Relaxed crystal structures

Bi2TeS2 (R3m), relaxed in r2SCAN+rVV10:
{"group": "R3m", "cell": {"a": 4.138, "c": 29.2}, "sites": [["Bi", "3a", 0, 0, 0], ["Bi", "3a", 0, 0, 0.2097], ["Te", "3a", 0, 0, 0.3958], ["S", "3a", 0, 0, 0.6035], ["S", "3a", 0, 0, 0.829]]}
